Relaxed structures from a DFT study of these cases:
- an S vacancy with added 2 F near the interface of amorphous SiO2 on monolayer MoS2
- an S vacancy near the interface of amorphous SiO2 on monolayer MoS2

They can include metastable forms and reference structures, such as a clean host or a free molecule. Learned potentials proposed many of the starting structures, and made any amorphous part.

A periodic cell (H8Mo16O86S31Si41, charge -3, net moment 1 μB), relaxed in HSE06+D3(BJ):
182
Lattice="12.6898 0 0 0 10.9897 0 0 0 22.2049" pbc="T T T"
S 1.04 0.909 1.18
S 4.225 0.976 1.209
S 2.644 3.735 1.17
S 12.13 3.748 1.223
S 5.84 3.76 1.238
S 1.046 6.453 1.234
S 4.298 6.51 1.191
S 7.402 1.014 1.274
S 10.574 0.989 1.276
S 8.987 3.753 1.293
S 7.438 6.509 1.321
S 10.592 6.486 1.315
S 2.648 9.185 1.25
S 5.845 9.243 1.267
S 9.011 9.233 1.289
S 12.14 9.196 1.277
Mo 1.056 2.743 2.642
Mo 2.628 0.048 2.745
Mo 4.198 2.838 2.708
Mo 2.744 5.576 2.665
Mo 12.184 0.043 2.783
Mo 5.8 0.094 2.784
Mo 8.983 0.077 2.809
Mo 7.395 2.84 2.813
Mo 10.584 2.833 2.798
Mo 12.186 5.537 2.806
Mo 5.825 5.599 2.789
Mo 9.009 5.571 2.849
Mo 1.058 8.273 2.78
Mo 4.25 8.291 2.772
Mo 7.429 8.337 2.826
Mo 10.586 8.317 2.845
S 1.112 1.028 4.29
S 7.376 1.004 4.335
S 10.6 0.988 4.298
S 4.159 1.051 4.288
S 12.282 3.683 4.29
S 5.723 3.756 4.314
S 1.162 6.386 4.281
S 4.217 6.426 4.324
S 2.645 9.208 4.288
S 5.801 9.247 4.309
S 8.995 3.731 4.365
S 7.401 6.495 4.358
S 10.625 6.463 4.371
S 12.205 9.217 4.352
S 8.997 9.255 4.365
H 4.926 9.519 6.192
H 10.88 0.974 6.357
H 10.943 6.197 6.713
O 4.517 9.686 7.059
O 11.002 1.014 7.327
O 10.878 6.313 7.679
H 9.983 7.895 7.692
O 9.402 8.67 7.731
O 10.849 3.662 7.781
O 0.538 2.438 7.971
Si 11.592 2.266 8.096
O 6.965 9.525 8.173
Si 5.389 9.799 8.376
Si 10.725 5.018 8.637
Si 8.219 8.73 8.793
O 3.02 1.859 8.997
O 5.173 0.269 9.057
Si 1.449 2.056 9.251
O 7.764 7.257 9.3
O 9.262 5.076 9.352
O 4.849 8.707 9.457
Si 4.43 1.508 9.719
O 11.341 1.966 9.706
O 5.408 2.779 9.69
O 6.535 5.005 9.66
O 11.924 5.004 9.744
O 0.859 0.638 9.842
Si 7.918 5.796 9.907
O 8.665 9.504 10.147
O 1.194 3.227 10.37
Si 12.068 0.767 10.506
Si 5.464 4.156 10.51
O 3.999 4.818 10.523
O 11.114 10.454 10.479
O 1.611 5.796 10.56
Si 0.481 4.64 10.692
Si 4.405 8.65 10.979
Si 9.605 10.383 11.065
O 8.996 0.904 11.197
O 4.206 1.278 11.312
Si 3.034 5.823 11.316
O 3.665 7.279 11.279
O 3.359 9.829 11.355
O 7.989 5.753 11.53
O 5.702 8.791 11.956
O 12.373 1.104 12.07
O 5.807 4.003 12.105
O 10.425 5.652 12.054
Si 3.623 0.139 12.28
O 9.038 3.329 12.26
O 0.05 4.687 12.275
Si 9.027 4.95 12.443
Si 8.531 1.803 12.457
O 6.911 1.775 12.572
O 9.643 9.759 12.572
O 0.651 9.685 12.659
O 2.254 0.72 12.89
O 2.84 5.446 12.891
Si 11.759 5.788 12.938
O 12.362 7.282 12.865
Si 0.708 0.284 13.005
Si 6.004 2.913 13.278
Si 5.812 9.497 13.409
O 4.676 10.662 13.43
Si 0.554 8.394 13.62
O 7.271 10.101 13.655
O 9.079 1.012 13.784
Si 8.846 10.382 13.845
O 4.607 2.413 13.936
O 2.022 7.758 13.896
O 8.761 5.255 13.993
Si 2.593 6.28 14.256
O 0.232 0.517 14.519
O 11.325 5.569 14.48
O 6.862 3.446 14.555
O 5.573 8.41 14.56
O 4.011 6.38 15.031
O 12.609 8.937 15.021
Si 9.838 5.655 15.123
O 1.489 5.604 15.244
O 9.378 9.715 15.195
Si 4.014 2.482 15.453
O 2.773 3.48 15.48
O 9.343 7.112 15.592
Si 4.84 7.58 15.723
Si 0.14 10.402 15.696
O 3.511 1.042 15.958
Si 6.734 3.249 16.163
Si 1.757 4.41 16.314
O 9.857 4.559 16.297
Si 9.216 8.553 16.308
O 5.16 3.048 16.445
O 3.814 8.556 16.493
O 1.528 10.388 16.506
O 11.657 10.897 16.641
O 7.541 1.937 16.686
O 0.459 3.524 16.746
O 5.926 7.041 16.805
O 7.353 4.51 16.969
O 7.784 8.798 17.036
Si 2.58 0.447 17.14
O 10.437 8.599 17.334
Si 8.874 4.527 17.582
O 2.408 4.975 17.683
O 9.535 0.696 17.877
O 1.798 1.614 17.917
Si 6.643 8.021 17.918
Si 11.105 0.424 18.064
Si 8.347 1.752 18.095
Si 0.544 2.626 18.125
Si 3.831 9.021 18.055
O 3.497 10.598 18.155
O 11.9 1.783 18.431
O 9.049 3.181 18.442
O 9.264 5.832 18.395
O 5.384 8.854 18.53
O 12.599 8.021 18.691
O 2.686 8.176 18.794
Si 11.114 8.654 18.806
O 7.288 1.276 19.2
O 7.422 7.415 19.18
O 11.277 10.239 19.159
O 0.865 3.647 19.323
Si 2.011 4.816 19.279
Si 8.862 6.79 19.641
Si 1.287 7.785 19.556
O 1.367 6.193 19.795
O 10.056 7.897 19.771
H 7.465 1.302 20.142
O 3.329 4.394 20.079
O 1.086 8.71 20.828
O 8.709 5.847 20.895
H 3.251 4.199 21.029
H 1.707 8.794 21.571
H 8.256 6.11 21.719

A periodic cell (H8Mo16O86S31Si41, charge +2), relaxed in HSE06+D3(BJ):
182
Lattice="12.6898 0 0 0 10.9897 0 0 0 22.2049" pbc="T T T"
S 2.537 2.727 1.484
S 5.699 2.696 1.5
S 8.877 2.708 1.533
S 12.061 2.695 1.484
S 0.981 5.483 1.48
S 4.095 5.478 1.493
S 7.281 5.46 1.53
S 10.47 5.468 1.516
S 2.547 8.224 1.534
S 5.7 8.23 1.531
S 8.88 8.228 1.529
S 12.053 8.218 1.532
S 0.936 10.988 1.496
S 4.138 10.988 1.494
S 7.29 10.965 1.541
S 10.462 10.956 1.532
Mo 0.973 1.828 3.009
Mo 4.095 1.824 3.018
Mo 2.531 4.531 3.007
Mo 5.673 4.537 3.036
Mo 12.079 4.544 3.018
Mo 7.292 7.3 3.05
Mo 2.536 10.082 3.037
Mo 7.289 1.808 3.073
Mo 10.475 1.804 3.06
Mo 8.882 4.547 3.051
Mo 0.953 7.3 3.053
Mo 4.121 7.301 3.063
Mo 10.462 7.296 3.053
Mo 8.871 10.047 3.073
Mo 5.693 10.059 3.073
Mo 12.06 10.051 3.06
S 12.123 2.737 4.534
S 0.979 0.036 4.557
S 4.08 0.044 4.556
S 5.641 2.727 4.566
S 8.891 2.729 4.589
S 0.975 5.412 4.552
S 4.085 5.418 4.559
S 7.279 5.456 4.577
S 10.483 5.455 4.571
S 2.534 8.238 4.579
S 5.711 8.213 4.584
S 8.873 8.199 4.591
S 12.054 8.207 4.582
S 7.287 10.967 4.601
S 10.469 10.961 4.579
O 11.112 1.502 7.031
O 4.533 9.621 7.202
H 10.712 0.727 7.432
H 4.156 8.755 7.356
O 9.529 9.069 7.625
O 10.965 4.061 7.66
H 10.11 8.295 7.692
O 0.611 2.795 7.898
O 11.126 6.736 7.897
O 7.081 9.856 7.939
Si 11.671 2.654 8.033
H 12.017 7.058 8.047
Si 5.545 10.117 8.386
O 5.239 0.687 8.651
Si 10.815 5.323 8.683
Si 8.304 9.085 8.689
O 3.054 2.153 8.848
O 7.912 7.586 9.137
Si 1.503 2.346 9.2
O 9.289 5.37 9.18
O 5.455 3.149 9.445
Si 4.516 1.85 9.506
O 6.59 5.396 9.507
O 11.342 2.255 9.574
O 0.851 0.92 9.687
O 5.327 9.231 9.699
O 11.956 5.129 9.798
Si 7.99 6.132 9.81
O 8.668 9.894 10.026
Si 5.506 4.509 10.316
O 4.033 5.152 10.284
Si 12.084 1.068 10.414
O 1.251 3.445 10.374
O 1.614 6.028 10.444
O 11.115 10.77 10.352
Si 0.544 4.855 10.746
O 3.601 7.648 10.752
Si 4.457 8.954 11.02
Si 9.618 10.728 10.999
O 9.048 1.26 11.109
O 4.367 1.538 11.078
Si 3.089 6.178 11.083
O 3.411 10.154 11.265
O 8.11 6.074 11.417
O 5.834 4.356 11.896
O 12.395 1.445 11.952
O 10.541 5.975 12.014
Si 3.694 0.509 12.123
O 9.121 3.668 12.192
O 0.151 4.984 12.319
O 5.48 8.821 12.264
Si 8.575 2.154 12.379
Si 9.128 5.286 12.386
O 6.956 2.157 12.456
O 0.712 10.061 12.51
O 9.644 10.081 12.484
O 2.31 1.146 12.635
O 3.054 5.93 12.685
O 12.495 7.606 12.771
Si 0.789 0.657 12.863
Si 11.857 6.133 12.932
Si 6.036 3.313 13.11
O 4.716 0.088 13.306
Si 0.663 8.769 13.477
Si 5.753 9.844 13.5
O 7.263 10.373 13.525
O 9.07 1.325 13.698
O 2.171 8.204 13.71
O 4.636 2.809 13.758
Si 8.825 10.7 13.755
O 8.852 5.596 13.934
Si 2.728 6.721 14.059
O 0.387 0.887 14.398
O 6.856 3.924 14.374
O 11.383 5.994 14.473
O 4.102 6.815 14.918
O 5.497 9.07 14.877
O 0.037 9.298 14.888
O 1.562 6.006 14.951
Si 9.882 6.04 15.091
O 9.348 10.065 15.127
Si 4.06 2.871 15.277
O 2.832 3.882 15.328
O 9.306 7.469 15.562
Si 0.246 10.761 15.559
O 3.558 1.426 15.778
Si 4.796 7.965 15.808
Si 6.768 3.677 15.972
Si 1.778 4.842 16.058
Si 9.222 8.918 16.249
O 5.204 3.418 16.293
O 9.908 5.005 16.329
O 7.615 2.36 16.425
O 1.604 10.751 16.424
O 11.739 0.246 16.492
O 0.501 3.941 16.53
O 3.656 8.707 16.686
O 7.364 4.909 16.849
O 5.915 7.415 16.862
Si 2.65 0.852 16.978
O 7.832 9.168 17.07
O 10.487 8.949 17.244
O 2.366 5.503 17.428
Si 8.847 4.899 17.54
O 9.597 1.1 17.641
O 1.874 2.042 17.744
Si 8.36 2.098 17.847
Si 11.16 0.834 17.866
Si 0.602 3.042 17.896
Si 6.652 8.423 17.914
O 3.591 0.063 18.025
Si 3.829 9.455 18.105
O 11.967 2.19 18.244
O 8.963 3.518 18.369
O 9.166 6.114 18.533
O 5.415 9.314 18.526
H 6.7 0.875 18.733
O 12.647 8.483 18.737
Si 11.138 9.086 18.705
O 7.331 1.555 18.973
Si 2.058 5.264 19.011
O 11.291 10.681 19.031
O 0.949 4.068 19.108
O 2.69 8.838 19.08
O 7.405 7.829 19.22
H 4.029 4.303 19.367
Si 8.871 7.252 19.629
Si 1.301 8.182 19.608
O 1.474 6.587 19.724
O 10.092 8.326 19.706
O 3.42 4.895 19.81
O 8.778 6.623 21.126
O 1.043 8.755 21.119
H 8.126 5.927 21.218
H 0.915 9.704 21.159

A periodic cell (H8Mo16O86S32Si41), relaxed in r2SCAN+rVV10:
183
Lattice="12.6898 0 0 0 10.9897 0 0 0 22.2049" pbc="T T T"
S 0.822 0.008 1.505
S 3.993 0.01 1.499
S 7.167 0.007 1.499
S 10.343 0.001 1.498
S 2.409 2.761 1.498
S 5.587 2.755 1.497
S 8.76 2.75 1.497
S 11.929 2.756 1.495
S 0.827 5.51 1.503
S 3.996 5.5 1.503
S 7.171 5.495 1.503
S 10.348 5.502 1.502
S 11.921 8.245 1.512
S 2.42 8.25 1.535
S 5.586 8.251 1.502
S 8.761 8.257 1.503
Mo 0.827 1.841 3.055
Mo 3.998 1.844 3.05
Mo 7.173 1.839 3.055
Mo 10.344 1.836 3.055
Mo 2.41 4.588 3.062
Mo 5.584 4.582 3.057
Mo 8.763 4.58 3.055
Mo 11.93 4.59 3.053
Mo 0.821 7.334 3.069
Mo 4.005 7.328 3.063
Mo 7.179 7.332 3.051
Mo 10.338 7.332 3.063
Mo 2.411 10.093 3.068
Mo 5.581 10.087 3.057
Mo 8.752 10.079 3.057
Mo 11.927 10.08 3.062
S 0.82 0.016 4.622
S 3.997 0.025 4.611
S 7.167 0.01 4.616
S 10.331 0 4.603
S 8.761 2.749 4.616
S 2.413 2.754 4.614
S 5.585 2.753 4.613
S 11.932 2.764 4.596
S 0.82 5.5 4.622
S 4.001 5.497 4.618
S 7.175 5.498 4.61
S 10.341 5.496 4.613
S 5.596 8.245 4.602
S 8.751 8.247 4.617
S 11.922 8.249 4.625
S 2.415 8.254 4.622
H 4.85 8.775 6.848
O 11.159 1.357 7.116
H 11.853 6.713 7.271
O 4.622 9.572 7.337
H 10.798 0.546 7.491
O 10.99 3.957 7.665
H 10.248 8.352 7.703
O 9.712 9.163 7.749
O 11.043 6.639 7.788
O 0.65 2.729 7.916
Si 11.708 2.557 8.042
O 7.207 9.857 8.003
Si 5.665 10.092 8.455
Si 10.844 5.252 8.637
O 5.305 0.653 8.717
Si 8.432 9.083 8.735
O 3.116 2.135 8.862
O 8.04 7.556 9.095
Si 1.562 2.324 9.209
O 9.345 5.296 9.229
O 5.52 3.138 9.439
Si 4.577 1.839 9.518
O 6.629 5.415 9.484
O 11.402 2.235 9.62
O 0.932 0.906 9.761
O 12.005 5.119 9.754
Si 8.053 6.112 9.789
O 5.529 9.271 9.839
O 8.739 9.816 10.14
Si 5.55 4.513 10.282
O 4.066 5.138 10.256
O 1.324 3.454 10.367
O 1.655 6.051 10.434
O 11.201 10.738 10.411
Si 12.15 1.058 10.455
Si 0.591 4.861 10.704
O 3.681 7.652 10.714
Si 3.14 6.189 11.047
O 9.127 1.229 11.134
O 4.419 1.567 11.107
Si 4.537 8.947 11.054
Si 9.705 10.694 11.055
O 3.486 10.156 11.281
O 8.135 6.078 11.407
O 5.883 4.365 11.869
O 12.442 1.464 11.998
O 10.579 5.978 11.99
Si 3.759 0.516 12.138
O 9.157 3.663 12.179
O 0.194 4.979 12.289
O 6.99 2.136 12.401
Si 8.615 2.145 12.372
Si 9.164 5.287 12.363
O 5.463 8.753 12.375
O 0.761 10.072 12.507
O 9.744 10.093 12.565
O 2.372 1.147 12.666
O 3.121 5.945 12.659
O 12.558 7.603 12.738
Si 0.846 0.665 12.886
Si 11.904 6.133 12.901
Si 6.074 3.296 13.061
O 4.78 0.092 13.328
Si 0.713 8.768 13.459
O 7.313 10.339 13.522
Si 5.791 9.827 13.551
O 9.075 1.344 13.725
O 4.671 2.788 13.705
O 2.233 8.222 13.693
Si 8.863 10.71 13.796
O 8.891 5.598 13.915
Si 2.791 6.733 14.036
O 6.905 3.894 14.328
O 0.448 0.874 14.428
O 11.428 6.009 14.448
O 1.616 6.016 14.921
O 4.163 6.826 14.906
O 0.069 9.273 14.875
O 5.547 9.106 14.964
Si 9.924 6.051 15.069
Si 4.081 2.856 15.222
O 2.828 3.843 15.229
O 9.359 10.101 15.188
O 9.338 7.484 15.532
Si 0.296 10.726 15.572
O 3.598 1.404 15.736
Si 4.833 7.957 15.847
Si 6.788 3.677 15.933
Si 1.825 4.825 16.009
O 5.213 3.444 16.227
O 9.954 5.006 16.3
Si 9.248 8.913 16.275
O 7.607 2.349 16.409
O 1.669 10.694 16.416
O 11.793 0.214 16.507
O 0.527 3.955 16.488
O 3.672 8.67 16.722
O 7.4 4.919 16.783
Si 2.695 0.833 16.95
O 5.945 7.388 16.898
O 7.86 9.139 17.106
O 10.522 8.937 17.248
O 2.473 5.446 17.368
Si 8.874 4.913 17.503
O 9.628 1.12 17.573
O 1.884 2.025 17.671
Si 8.381 2.1 17.825
Si 11.181 0.837 17.858
Si 0.63 3.043 17.855
O 3.652 0.068 18
Si 6.679 8.399 17.959
Si 3.859 9.455 18.131
O 11.985 2.206 18.205
O 8.983 3.53 18.33
O 9.184 6.156 18.46
O 5.444 9.306 18.546
H 6.678 0.931 18.735
O 12.67 8.515 18.696
Si 11.156 9.098 18.723
O 7.389 1.535 18.965
Si 2.124 5.252 18.951
O 11.268 10.7 19.033
O 1 4.066 19.058
O 2.724 8.866 19.119
O 7.419 7.805 19.269
O 1.506 6.594 19.589
Si 8.901 7.226 19.64
Si 1.307 8.198 19.586
O 3.51 4.851 19.681
O 10.115 8.314 19.704
H 3.538 4.834 20.641
O 0.927 8.776 21.044
O 8.865 6.545 21.099
H 8.103 6.009 21.341
H 1.606 8.747 21.729

A periodic cell (F2H8Mo16O86S31Si41, charge -4), relaxed in r2SCAN+rVV10:
184
Lattice="12.6898 0 0 0 10.9897 0 0 0 22.2049" pbc="T T T"
S 2.317 2.723 1.324
S 8.621 2.704 1.32
S 11.776 2.705 1.266
S 7.057 5.437 1.344
S 5.48 8.193 1.347
S 0.689 10.905 1.279
S 3.922 10.903 1.274
S 7.051 10.937 1.349
S 10.233 10.925 1.334
S 5.397 2.683 1.375
S 0.756 5.416 1.351
S 3.864 5.442 1.359
S 10.253 5.431 1.375
S 2.289 8.183 1.391
S 8.65 8.182 1.365
S 11.823 8.151 1.369
Mo 0.692 1.779 2.743
Mo 3.766 1.638 2.87
Mo 7.054 1.781 2.882
Mo 10.22 1.783 2.859
Mo 2.326 4.523 2.942
Mo 8.642 4.521 2.904
Mo 11.845 4.491 2.891
Mo 5.473 4.57 2.909
Mo 0.707 7.209 2.931
Mo 3.9 7.284 2.908
Mo 7.059 7.259 2.91
Mo 10.237 7.262 2.925
Mo 5.456 10.018 2.906
Mo 8.648 10.026 2.903
Mo 11.827 10.012 2.881
Mo 2.331 10.075 2.875
S 0.739 0.035 4.416
S 5.397 2.66 4.387
S 8.646 2.687 4.448
S 11.904 2.656 4.404
F 2.724 3.031 4.384
S 2.295 8.22 4.439
S 10.251 10.949 4.425
S 7.052 10.953 4.45
S 0.719 5.373 4.512
S 7.068 5.436 4.475
S 10.254 5.413 4.456
S 3.899 5.48 4.468
S 5.483 8.195 4.466
S 8.641 8.191 4.468
S 11.831 8.191 4.475
S 3.848 10.932 4.524
H 11.058 1.177 6.401
H 4.276 10.21 6.508
H 11.281 6.543 6.786
O 10.955 1.354 7.343
O 4.547 9.676 7.279
F 2.139 1.111 7.614
H 10.11 8.3 7.64
O 10.817 4.011 7.726
O 10.953 6.674 7.687
O 9.573 9.109 7.696
O 0.509 2.863 7.855
Si 11.614 2.633 8.057
O 7.114 9.957 8.077
Si 5.541 10.162 8.419
Si 10.795 5.347 8.623
Si 8.356 9.16 8.729
Si 1.65 2.112 8.817
O 5.28 0.701 8.893
O 3.227 2.47 9.193
O 7.912 7.676 9.222
O 9.338 5.457 9.346
O 6.622 5.479 9.64
O 0.921 0.888 9.707
Si 4.625 1.922 9.703
O 11.36 2.318 9.663
O 5.702 3.132 9.727
O 11.982 5.279 9.718
O 5.284 9.166 9.679
Si 8.026 6.233 9.879
O 8.757 9.912 10.114
O 1.192 3.369 10.197
Si 12.198 1.158 10.414
O 11.236 10.825 10.447
Si 5.62 4.543 10.482
O 4.123 5.116 10.473
O 1.679 5.986 10.458
Si 0.581 4.769 10.577
O 3.645 7.616 11.002
Si 4.514 8.944 11.046
Si 9.736 10.773 11.02
O 9.116 1.293 11.163
Si 3.097 6.126 11.178
O 4.519 1.553 11.296
O 3.491 10.155 11.376
O 8.121 6.198 11.509
O 12.497 1.479 11.997
O 10.575 6.054 12.007
O 5.97 4.449 12.09
Si 3.787 0.498 12.243
O 9.155 3.732 12.212
O 0.162 4.921 12.201
O 5.63 8.876 12.242
Si 8.656 2.2 12.409
Si 9.169 5.36 12.388
O 7.035 2.17 12.53
O 9.762 10.141 12.537
O 0.801 10.051 12.566
O 2.405 1.12 12.793
O 2.982 5.853 12.796
Si 11.951 6.09 12.845
O 12.623 7.568 12.783
Si 0.857 0.663 12.891
Si 6.148 3.323 13.226
O 4.783 0.04 13.457
Si 0.735 8.753 13.519
Si 5.879 9.834 13.522
O 7.369 10.429 13.581
O 9.168 1.394 13.752
O 2.237 8.192 13.835
Si 8.938 10.759 13.791
O 4.746 2.82 13.881
O 8.919 5.637 13.956
Si 2.776 6.69 14.155
O 0.401 0.876 14.429
O 11.501 5.927 14.41
O 7.007 3.843 14.516
O 4.211 6.762 14.929
O 5.7 8.956 14.858
O 0.056 9.282 14.92
Si 10.019 6.043 15.061
O 1.668 6.023 15.159
O 9.46 10.117 15.168
Si 4.16 2.866 15.394
O 2.91 3.855 15.437
O 9.518 7.503 15.542
Si 0.301 10.75 15.589
Si 4.933 7.912 15.806
O 3.678 1.407 15.878
Si 6.875 3.642 16.117
Si 1.911 4.832 16.234
O 10.029 4.984 16.281
Si 9.334 8.935 16.263
O 5.297 3.437 16.405
O 1.7 10.711 16.394
O 11.844 0.274 16.569
O 7.68 2.325 16.64
O 3.794 8.711 16.63
O 0.606 3.96 16.689
O 7.503 4.899 16.931
O 6.024 7.345 16.879
Si 2.729 0.791 17.032
O 7.901 9.127 17.017
O 10.557 9.016 17.293
Si 9.023 4.929 17.546
O 2.566 5.41 17.604
O 9.703 1.087 17.774
O 1.929 1.966 17.787
Si 6.761 8.381 17.927
Si 11.275 0.822 17.972
Si 8.515 2.139 18.03
Si 0.713 3.014 18.033
Si 3.922 9.369 18.114
O 3.632 10.96 18.078
O 12.05 2.196 18.343
O 9.211 3.57 18.392
O 9.369 6.221 18.41
O 5.502 9.236 18.525
O 0.05 8.431 18.615
Si 11.255 9.074 18.751
O 2.796 8.648 19.008
O 11.441 10.659 19.1
O 7.479 1.641 19.154
Si 2.183 5.222 19.198
O 7.552 7.826 19.21
O 1.108 3.988 19.254
Si 9.007 7.216 19.639
Si 1.346 8.152 19.588
O 1.451 6.546 19.741
O 10.205 8.326 19.737
O 3.551 4.904 19.973
H 7.677 1.689 20.093
H 3.595 4.94 20.94
O 8.874 6.322 20.941
O 0.968 8.941 20.918
H 1.464 8.802 21.748
H 8.811 6.723 21.822

A periodic cell (F2H8Mo16O86S31Si41, charge -4), relaxed in r2SCAN+rVV10:
184
Lattice="12.6898 0 0 0 10.9897 0 0 0 22.2049" pbc="T T T"
S 2.287 2.69 1.063
S 5.499 2.738 1.125
S 3.843 10.884 1.148
S 8.623 2.729 1.233
S 6.994 5.472 1.242
S 5.415 8.177 1.232
S 7.025 10.942 1.232
S 0.626 0.085 1.332
S 11.806 2.7 1.308
S 3.707 5.413 1.302
S 0.693 5.456 1.313
S 10.204 5.475 1.3
S 2.233 8.212 1.301
S 8.6 8.223 1.282
S 11.767 8.224 1.284
S 10.189 10.959 1.288
Mo 3.878 1.795 2.551
Mo 7.011 1.81 2.758
Mo 10.147 1.797 2.826
Mo 0.835 2.002 2.848
Mo 2.136 4.288 2.845
Mo 5.409 4.516 2.755
Mo 8.575 4.554 2.808
Mo 11.77 4.556 2.849
Mo 3.835 7.31 2.819
Mo 6.994 7.292 2.807
Mo 10.184 7.311 2.847
Mo 5.417 10.027 2.764
Mo 8.585 10.047 2.826
Mo 2.258 10.082 2.791
Mo 0.653 7.334 2.854
Mo 11.746 10.034 2.857
S 3.815 0.101 4.26
S 5.322 2.69 4.264
S 3.765 5.374 4.32
S 6.958 5.446 4.345
S 6.97 10.977 4.337
S 0.701 0.079 4.361
S 8.552 2.727 4.365
S 11.75 2.721 4.398
S 0.648 5.485 4.427
S 10.162 5.462 4.388
S 5.415 8.217 4.365
S 8.565 8.211 4.382
S 11.764 8.216 4.434
S 2.264 8.258 4.371
S 10.162 10.97 4.388
F 1.823 2.962 4.507
H 11.075 1.261 6.409
H 4.326 10.528 6.396
H 11.401 6.59 6.833
O 4.6 9.887 7.07
O 10.977 1.388 7.36
F 2.178 1.171 7.641
H 10.043 8.261 7.627
O 10.974 6.7 7.695
O 9.473 9.047 7.663
O 10.824 4.036 7.778
O 0.522 2.894 7.891
Si 11.63 2.66 8.097
O 7.062 9.952 8.143
Si 5.474 10.188 8.362
Si 10.819 5.387 8.649
Si 8.313 9.147 8.756
Si 1.668 2.152 8.855
O 5.25 0.68 8.975
O 3.245 2.493 9.258
O 7.839 7.688 9.297
O 9.363 5.527 9.37
O 5.02 9.084 9.472
O 0.946 0.911 9.728
O 11.382 2.328 9.701
O 12.018 5.327 9.734
O 6.648 5.436 9.691
Si 4.623 1.916 9.782
O 5.726 3.102 9.81
Si 8.025 6.239 9.925
O 8.796 9.911 10.105
O 1.209 3.397 10.219
Si 12.226 1.165 10.445
O 4.153 5.099 10.546
O 1.724 6.009 10.499
O 11.262 10.833 10.462
Si 5.648 4.518 10.556
Si 0.609 4.803 10.598
Si 4.511 8.956 10.97
Si 9.76 10.768 11.027
O 9.124 1.28 11.182
O 3.728 7.586 11.172
Si 3.129 6.107 11.258
O 4.512 1.543 11.372
O 3.484 10.144 11.374
O 8.124 6.193 11.553
O 12.53 1.463 12.031
O 10.576 6.03 12.032
O 5.785 9.039 11.999
O 9.158 3.716 12.233
O 5.998 4.426 12.166
O 0.179 4.932 12.216
Si 3.79 0.455 12.291
Si 8.674 2.179 12.439
Si 9.17 5.342 12.42
O 9.787 10.123 12.539
O 7.055 2.141 12.586
O 0.804 10.024 12.623
O 12.595 7.566 12.831
Si 0.864 0.636 12.946
O 2.418 1.072 12.868
O 2.955 5.79 12.861
Si 11.95 6.077 12.873
Si 6.172 3.29 13.297
Si 5.946 9.797 13.423
O 4.794 10.944 13.484
Si 0.728 8.729 13.579
O 7.407 10.433 13.611
O 9.216 1.374 13.771
Si 8.982 10.739 13.805
O 2.215 8.135 13.894
O 4.77 2.785 13.952
O 8.918 5.617 13.985
Si 2.746 6.631 14.219
O 11.507 5.881 14.433
O 0.391 0.855 14.478
O 7.038 3.797 14.589
O 5.776 8.732 14.618
O 4.174 6.689 14.999
O 0.063 9.267 14.983
Si 10.029 5.999 15.088
O 1.638 5.968 15.225
O 9.508 10.078 15.172
Si 4.179 2.842 15.464
O 2.93 3.833 15.508
O 9.551 7.463 15.579
Si 0.302 10.739 15.649
Si 4.993 7.876 15.728
O 3.689 1.385 15.946
Si 6.899 3.605 16.192
Si 1.911 4.789 16.307
O 10.037 4.912 16.281
Si 9.356 8.906 16.276
O 5.32 3.406 16.475
O 3.945 8.837 16.502
O 1.697 10.71 16.462
O 11.841 0.26 16.627
O 7.704 2.292 16.726
O 0.619 3.899 16.763
O 6.06 7.321 16.829
O 7.53 4.867 16.999
O 7.908 9.111 16.999
Si 2.744 0.771 17.106
O 10.547 8.998 17.337
Si 9.066 4.892 17.574
O 2.558 5.382 17.674
O 9.717 1.05 17.879
O 1.964 1.943 17.887
Si 6.791 8.328 17.908
Si 11.293 0.779 18.05
Si 8.542 2.119 18.117
Si 0.733 2.976 18.123
Si 3.978 9.338 18.052
O 3.654 10.92 18.131
O 12.078 2.144 18.436
O 9.26 3.549 18.445
O 9.461 6.2 18.39
O 5.534 9.168 18.528
O 0.064 8.371 18.594
O 2.826 8.518 18.825
Si 11.276 9.019 18.78
O 7.594 7.745 19.17
O 11.471 10.597 19.154
O 7.503 1.659 19.252
O 1.104 3.975 19.331
Si 2.185 5.206 19.273
Si 1.396 8.135 19.529
Si 9.042 7.154 19.642
O 1.462 6.544 19.809
O 10.251 8.248 19.78
O 3.549 4.89 20.05
H 7.701 1.707 20.191
O 1.116 9.062 20.796
O 8.773 6.289 20.937
H 3.594 4.965 21.019
H 9.414 6.081 21.644
H 1.569 8.904 21.648
